Relaxed structures from a DFT study of gaseous i-C3F7I; name: heptafluoro-2-iodopropane

They can include metastable forms and fragments. An ion may have rearranged or come apart. Learned potentials proposed many of the starting structures.

The neutral form of the molecule with SMILES FC(F)(F)C(F)(I)C(F)(F)F (3 C, 7 F and 1 I atoms, singlet), relaxed in ωB97X-D3(BJ):
11
pbc="F F F"
F -1.567 -0.864 -0.99
C -1.314 -0.166 0.119
F -2.292 0.729 0.271
F -1.333 -1.001 1.158
C 0.049 0.567 0.008
F -0.034 1.397 -1.065
I 0.395 1.703 1.77
C 1.249 -0.382 -0.253
F 1.087 -1.037 -1.404
F 2.375 0.329 -0.342
F 1.384 -1.275 0.728

The cation of the molecule with SMILES FC(F)(F)C(F)(I)C(F)(F)F (3 C, 7 F and 1 I atoms, charge +1, doublet), relaxed in ωB97X-D3(BJ):
11
pbc="F F F"
F -1.424 -0.731 -1.388
C -1.348 -0.071 -0.255
F -2.188 0.971 -0.268
F -1.655 -0.857 0.766
C 0.097 0.502 -0.098
F 0.373 1.307 -1.109
I 0.055 1.706 1.743
C 1.267 -0.513 0.105
F 1.487 -1.146 -1.024
F 2.35 0.198 0.452
F 0.987 -1.367 1.076

The anion of the molecule with SMILES FC(F)(F)C(F)(I)C(F)(F)F (3 C, 7 F and 1 I atoms, charge -1, doublet), relaxed in ωB97X-D3(BJ):
11
pbc="F F F"
F 1.163 -0.677 1.708
C 1.227 -0.263 0.401
F 2.332 0.498 0.33
F 1.434 -1.37 -0.326
C 0.015 0.498 -0.047
F -0.097 1.643 0.699
I 0.481 1.3 -2.675
C -1.297 -0.226 -0.036
F -1.275 -1.334 -0.791
F -2.292 0.562 -0.477
F -1.691 -0.631 1.215

The neutral form of the molecule with SMILES FC(F)(F)[C](I)C(F)(F)F (3 C, 6 F and 1 I atoms, doublet), relaxed in ωB97X-D3(BJ):
10
pbc="F F F"
F -1.909 0.419 -0.86
C -1.272 0.125 0.289
F -1.9 0.784 1.27
F -1.43 -1.188 0.511
C 0.185 0.488 0.212
I 0.858 2.215 0.991
C 1.137 -0.472 -0.445
F 1.575 -1.4 0.426
F 0.541 -1.121 -1.457
F 2.215 0.151 -0.937

The cation of the molecule with SMILES FC(F)(F)[C](I)C(F)(F)F (3 C, 6 F and 1 I atoms, charge +1, singlet), relaxed in ωB97X-D3(BJ):
10
pbc="F F F"
F -1.167 -0.341 -1.483
C -1.316 0.12 -0.257
F -1.457 1.44 -0.261
F -2.365 -0.444 0.314
C -0.027 -0.16 0.561
I -0.11 -0.693 2.411
C 1.335 0.003 -0.166
F 1.508 -1.121 -0.852
F 1.283 1.043 -0.974
F 2.316 0.155 0.705

The anion of the molecule with SMILES FC(F)(F)[C](I)C(F)(F)F (3 C, 6 F and 1 I atoms, charge -1, singlet), relaxed in ωB97X-D3(BJ):
10
pbc="F F F"
F -2.143 1.202 -0.073
C -1.245 0.193 0.116
F -1.415 -0.131 1.461
F -1.755 -0.89 -0.532
C 0.101 0.542 -0.335
I 0.782 2.321 0.554
C 1.12 -0.505 -0.302
F 1.491 -1.012 0.943
F 0.757 -1.619 -0.996
F 2.307 -0.1 -0.836

The neutral form of the molecule with SMILES F[C](F)C(F)(I)C(F)(F)F (3 C, 6 F and 1 I atoms, doublet), relaxed in ωB97X-D3(BJ):
10
pbc="F F F"
F 1.271 1.487 0.832
C 1.284 0.606 -0.149
F 2.502 0.167 -0.396
C 0.224 -0.453 -0.11
F 0.355 -1.227 -1.218
I 0.467 -1.7 1.632
C -1.204 0.144 -0.132
F -1.447 0.874 0.957
F -1.342 0.931 -1.206
F -2.109 -0.828 -0.21

The cation of the molecule with SMILES F[C](F)C(F)(I)C(F)(F)F (3 C, 6 F and 1 I atoms, charge +1, singlet), relaxed in ωB97X-D3(BJ):
10
pbc="F F F"
F 2.473 -0.188 -0.022
C 1.322 0.104 0.394
F 1.276 0.967 1.31
C 0.125 -0.451 -0.261
F 0.403 -0.93 -1.469
I 0.055 -2.013 1.228
C -1.156 0.441 -0.284
F -1.428 0.884 0.937
F -0.913 1.467 -1.089
F -2.157 -0.279 -0.744

The anion of the molecule with SMILES F[C](F)C(F)(I)C(F)(F)F (3 C, 6 F and 1 I atoms, charge -1, singlet), relaxed in ωB97X-D3(BJ):
10
pbc="F F F"
F 1.199 0.782 1.416
C 1.213 0.312 0.199
F 2.426 0.105 -0.24
C 0.147 0.154 -0.573
F 0.301 -0.308 -1.827
I 1.285 -2.855 1.577
C -1.284 0.385 -0.208
F -1.428 0.857 1.033
F -1.84 1.296 -1.052
F -2.019 -0.727 -0.326
